Relaxed structures: R-3m TlErS2(0001) on Pmc21 AlInN2(110) [wurtzite (10-10)]

8 cells of TlErS2(0001) on 3 of AlInN2(110), with [1-100] along [1-10]; the film is strained by +2.1% and −2.9% in the plane and +0.5% along its normal. The learned potential PET-MAD placed the film on the substrate, for up to three pairs of terminations. DFT then relaxed up to 6 Å on each side of the interface, with the rest of the substrate held and the rest of the film rigid, and the same atoms of each slab alone.

The interface (42 Al, 24 Er, 42 In, 84 N, 48 S and 24 Tl atoms), relaxed in r2SCAN+rVV10:
264
Lattice="0 6.6342 0 -16.1045 0 0 0 0 56" pbc="T T F"
N -11.58 0.825 6.803
N -6.212 0.825 6.803
N -0.844 0.825 6.803
In -13.321 4.369 6.841
N -11.281 4.432 6.817
In -7.952 4.369 6.841
N -5.913 4.432 6.817
In -2.584 4.369 6.841
N -0.544 4.432 6.817
Al -13.306 0.988 7.112
Al -7.938 0.988 7.112
Al -2.57 0.988 7.112
N -14.254 6.121 7.542
N -8.885 6.121 7.542
N -3.517 6.121 7.542
In -10.78 2.567 7.602
In -5.412 2.567 7.602
In -0.044 2.567 7.602
Al -10.778 6.021 7.612
Al -5.41 6.021 7.612
Al -0.042 6.021 7.612
N -13.984 2.564 7.777
N -8.616 2.564 7.777
N -3.248 2.564 7.777
N -11.238 6.08 9.536
N -5.87 6.08 9.536
N -0.501 6.08 9.536
Al -13.405 2.615 9.648
Al -8.036 2.615 9.648
Al -2.668 2.615 9.648
In -13.414 5.978 9.603
In -8.046 5.978 9.603
In -2.678 5.978 9.603
N -11.537 2.471 9.662
N -6.168 2.471 9.662
N -0.8 2.471 9.662
N -14.219 1.12 10.435
N -8.851 1.12 10.435
N -3.482 1.12 10.435
Al -10.738 1.007 10.515
Al -5.37 1.007 10.515
Al -0.002 1.007 10.515
In -10.759 4.237 10.536
In -5.39 4.237 10.536
In -0.022 4.237 10.536
N -13.941 4.17 10.607
N -8.573 4.17 10.607
N -3.205 4.17 10.607
In -13.416 0.996 12.411
In -8.048 0.996 12.411
In -2.68 0.996 12.411
N -11.235 1.065 12.372
N -5.867 1.065 12.372
N -0.499 1.065 12.372
N -11.533 4.103 12.531
N -6.164 4.103 12.531
N -0.796 4.103 12.531
Al -13.409 4.236 12.455
Al -8.041 4.236 12.455
Al -2.673 4.236 12.455
N -14.217 2.763 13.296
N -8.849 2.763 13.296
N -3.481 2.763 13.296
Al -16.093 2.63 13.372
Al -10.725 2.63 13.372
Al -5.357 2.63 13.372
In -16.101 5.87 13.416
In -10.732 5.87 13.416
In -5.364 5.87 13.416
N -13.919 5.801 13.455
N -8.551 5.801 13.455
N -3.183 5.801 13.455
N -11.235 2.695 15.227
N -5.867 2.695 15.227
N -0.499 2.695 15.227
In -13.416 2.626 15.267
In -8.048 2.626 15.267
In -2.68 2.626 15.267
Al -13.409 5.865 15.311
Al -8.041 5.865 15.311
Al -2.673 5.865 15.311
N -11.533 5.733 15.387
N -6.164 5.733 15.387
N -0.796 5.733 15.387
Al -16.093 4.26 16.227
Al -10.725 4.26 16.227
Al -5.357 4.26 16.227
N -14.217 4.392 16.152
N -8.849 4.392 16.152
N -3.481 4.392 16.152
N -13.919 0.796 16.311
N -8.551 0.796 16.311
N -3.183 0.796 16.311
In -16.101 0.865 16.272
In -10.732 0.865 16.272
In -5.364 0.865 16.272
In -13.416 4.255 18.123
N -11.235 4.324 18.083
In -8.048 4.255 18.123
N -5.867 4.324 18.083
In -2.68 4.255 18.123
N -0.499 4.324 18.083
N -11.533 0.728 18.242
N -6.164 0.728 18.242
N -0.796 0.728 18.242
Al -13.409 0.861 18.167
Al -8.041 0.861 18.167
Al -2.673 0.861 18.167
N -14.217 6.022 19.008
N -8.849 6.022 19.008
N -3.481 6.022 19.008
In -16.101 2.495 19.127
In -10.732 2.495 19.127
In -5.364 2.495 19.127
Al -16.093 5.889 19.083
Al -10.725 5.889 19.083
Al -5.357 5.889 19.083
N -13.919 2.426 19.167
N -8.551 2.426 19.167
N -3.183 2.426 19.167
N -11.255 5.963 20.929
N -5.89 5.955 20.93
N -0.513 5.956 20.927
Al -13.42 2.49 21.031
Al -8.055 2.485 21.028
Al -2.681 2.484 21.02
In -13.444 5.894 21.003
In -8.07 5.904 21.002
In -2.7 5.896 21.009
N -11.528 2.377 21.117
N -6.169 2.376 21.113
N -0.792 2.372 21.105
Al -16.088 0.874 21.898
Al -10.723 0.874 21.905
Al -5.355 0.874 21.898
N -14.217 1.027 21.878
N -8.852 1.029 21.903
N -3.49 1.031 21.868
N -8.572 4.05 21.991
N -3.181 4.041 21.991
N -13.918 4.05 22.019
In -16.098 4.154 21.957
In -10.75 4.168 21.962
In -5.347 4.155 21.953
N -0.53 0.925 23.749
N -11.292 0.919 23.767
N -5.926 0.915 23.763
In -13.474 0.917 23.931
In -2.698 0.94 23.921
Al -13.473 4.11 23.945
Al -8.101 4.116 23.865
Al -2.701 4.104 23.915
In -8.082 0.902 23.962
N -11.57 4.03 24.017
N -6.208 4.018 24.007
N -0.809 3.997 23.988
Al -15.974 2.5 24.44
Al -10.646 2.509 24.423
Al -5.249 2.504 24.417
N -3.526 2.678 24.739
N -3.169 5.698 24.679
N -14.246 2.664 24.777
N -8.903 2.683 24.756
N -13.985 5.691 24.778
N -8.614 5.663 24.758
In -16.073 5.765 24.809
In -10.678 5.787 24.835
In -5.231 5.759 24.769
Tl -8.255 3.917 27.036
Tl -12.676 5.947 27.131
Tl -0.739 6.22 27.514
Tl -4.991 6.441 27.575
S -14.565 5.049 29.049
S -12.533 1.654 29.13
S -0.502 1.688 29.188
S -10.475 4.96 29.199
S -2.551 5.073 29.179
S -8.444 1.689 29.309
S -4.504 1.718 29.337
S -6.462 5.036 29.415
Er -14.493 0.638 30.635
Er -10.522 0.603 30.601
Er -12.497 3.898 30.606
Er -0.446 3.935 30.647
Er -6.557 0.65 30.841
Er -2.457 0.639 30.761
Er -8.563 3.907 30.773
Er -4.496 3.953 30.808
S -14.562 2.881 32.096
S -12.549 6.136 32.124
S -0.419 6.148 32.135
S -10.58 2.826 32.187
S -2.411 2.897 32.184
S -6.48 2.897 32.294
S -8.561 6.167 32.261
S -4.441 6.185 32.275
Tl -12.53 1.826 34.458
Tl -8.504 1.826 34.458
Tl -4.478 1.826 34.458
Tl -0.452 1.826 34.458
Tl -14.543 5.144 34.458
Tl -10.517 5.144 34.458
Tl -6.491 5.144 34.458
Tl -2.465 5.144 34.458
S -14.543 0.699 36.726
S -10.517 0.699 36.726
S -6.491 0.699 36.726
S -2.465 0.699 36.726
S -12.53 4.016 36.726
S -8.504 4.016 36.726
S -4.478 4.016 36.726
S -0.452 4.016 36.726
Er -14.543 2.932 38.213
Er -10.517 2.932 38.213
Er -6.491 2.932 38.213
Er -2.465 2.932 38.213
Er -12.53 6.249 38.213
Er -8.504 6.249 38.213
Er -4.478 6.249 38.213
Er -0.452 6.249 38.213
S -12.53 1.848 39.699
S -8.504 1.848 39.699
S -4.478 1.848 39.699
S -0.452 1.848 39.699
S -14.543 5.165 39.699
S -10.517 5.165 39.699
S -6.491 5.165 39.699
S -2.465 5.165 39.699
Tl -14.543 0.721 41.967
Tl -10.517 0.721 41.967
Tl -6.491 0.721 41.967
Tl -2.465 0.721 41.967
Tl -12.53 4.038 41.967
Tl -8.504 4.038 41.967
Tl -4.478 4.038 41.967
Tl -0.452 4.038 41.967
S -14.545 2.957 44.211
S -10.519 2.957 44.211
S -6.493 2.957 44.211
S -2.467 2.957 44.211
S -12.533 6.328 44.197
S -8.507 6.328 44.197
S -4.481 6.328 44.197
S -0.454 6.328 44.197
Er -14.547 5.21 45.709
Er -10.521 5.21 45.709
Er -6.495 5.21 45.709
Er -2.469 5.21 45.709
Er -12.534 1.922 45.751
Er -8.507 1.922 45.751
Er -4.481 1.922 45.751
Er -0.455 1.922 45.751
S -12.532 4.167 47.223
S -8.506 4.167 47.223
S -4.48 4.167 47.223
S -0.454 4.167 47.223
S -14.545 0.802 47.276
S -10.519 0.802 47.276
S -6.492 0.802 47.276
S -2.466 0.802 47.276
Tl -12.527 6.286 49.157
Tl -8.501 6.286 49.157
Tl -4.475 6.286 49.157
Tl -0.449 6.286 49.157

The strained slab of R-3m TlErS2(0001) alone (24 Er, 48 S and 24 Tl atoms), relaxed in r2SCAN+rVV10:
96
Lattice="0 6.6342 0 -16.1045 0 0 0 0 35.84" pbc="T T F"
Tl -8.491 3.831 7.02
Tl -12.441 6.154 7.099
Tl -4.541 6.154 7.099
Tl -0.439 6.175 7.09
S -14.525 5.029 8.941
S -2.456 5.029 8.941
S -12.514 1.683 8.976
S -4.467 1.683 8.976
S -0.438 1.679 8.992
S -8.491 1.756 9.003
S -10.476 5.003 8.969
S -6.505 5.003 8.969
Er -10.501 0.64 10.428
Er -6.48 0.64 10.428
Er -12.517 3.919 10.441
Er -4.464 3.919 10.441
Er -0.438 3.919 10.441
Er -14.529 0.627 10.458
Er -2.452 0.627 10.458
Er -8.491 3.933 10.581
S -14.531 2.874 11.934
S -2.45 2.874 11.935
S -12.501 6.157 11.929
S -4.48 6.157 11.929
S -0.438 6.151 11.946
S -10.526 2.86 11.968
S -6.455 2.86 11.968
S -8.491 6.211 11.959
Tl -12.516 1.819 14.207
Tl -8.49 1.819 14.207
Tl -4.464 1.819 14.207
Tl -0.438 1.819 14.207
Tl -14.529 5.136 14.207
Tl -10.503 5.136 14.207
Tl -6.477 5.136 14.207
Tl -2.451 5.136 14.207
S -14.53 0.691 16.475
S -10.504 0.691 16.475
S -6.477 0.691 16.475
S -2.451 0.691 16.475
S -12.516 4.008 16.475
S -8.49 4.008 16.475
S -4.464 4.008 16.475
S -0.438 4.008 16.475
Er -14.529 2.925 17.962
Er -10.503 2.925 17.962
Er -6.477 2.925 17.962
Er -2.451 2.925 17.962
Er -12.516 6.242 17.962
Er -8.49 6.242 17.962
Er -4.464 6.242 17.962
Er -0.438 6.242 17.962
S -12.516 1.841 19.448
S -8.49 1.841 19.448
S -4.464 1.841 19.448
S -0.438 1.841 19.448
S -14.53 5.158 19.448
S -10.503 5.158 19.448
S -6.477 5.158 19.448
S -2.451 5.158 19.448
Tl -14.529 0.713 21.716
Tl -10.503 0.713 21.716
Tl -6.477 0.713 21.716
Tl -2.451 0.713 21.716
Tl -12.516 4.03 21.716
Tl -8.49 4.03 21.716
Tl -4.464 4.03 21.716
Tl -0.438 4.03 21.716
S -12.519 6.321 23.947
S -8.493 6.321 23.947
S -4.467 6.321 23.947
S -0.441 6.321 23.947
S -14.531 2.95 23.96
S -10.505 2.95 23.96
S -6.479 2.95 23.96
S -2.453 2.95 23.96
Er -12.52 1.915 25.5
Er -8.494 1.915 25.5
Er -4.468 1.915 25.5
Er -0.441 1.915 25.5
Er -14.533 5.203 25.458
Er -10.507 5.203 25.458
Er -6.481 5.203 25.458
Er -2.455 5.203 25.458
S -14.531 0.794 27.026
S -10.505 0.794 27.026
S -6.479 0.794 27.026
S -2.453 0.794 27.026
S -12.518 4.16 26.972
S -8.492 4.16 26.972
S -4.466 4.16 26.972
S -0.44 4.16 26.972
Tl -12.514 6.278 28.906
Tl -8.487 6.278 28.906
Tl -4.461 6.278 28.906
Tl -0.435 6.278 28.906
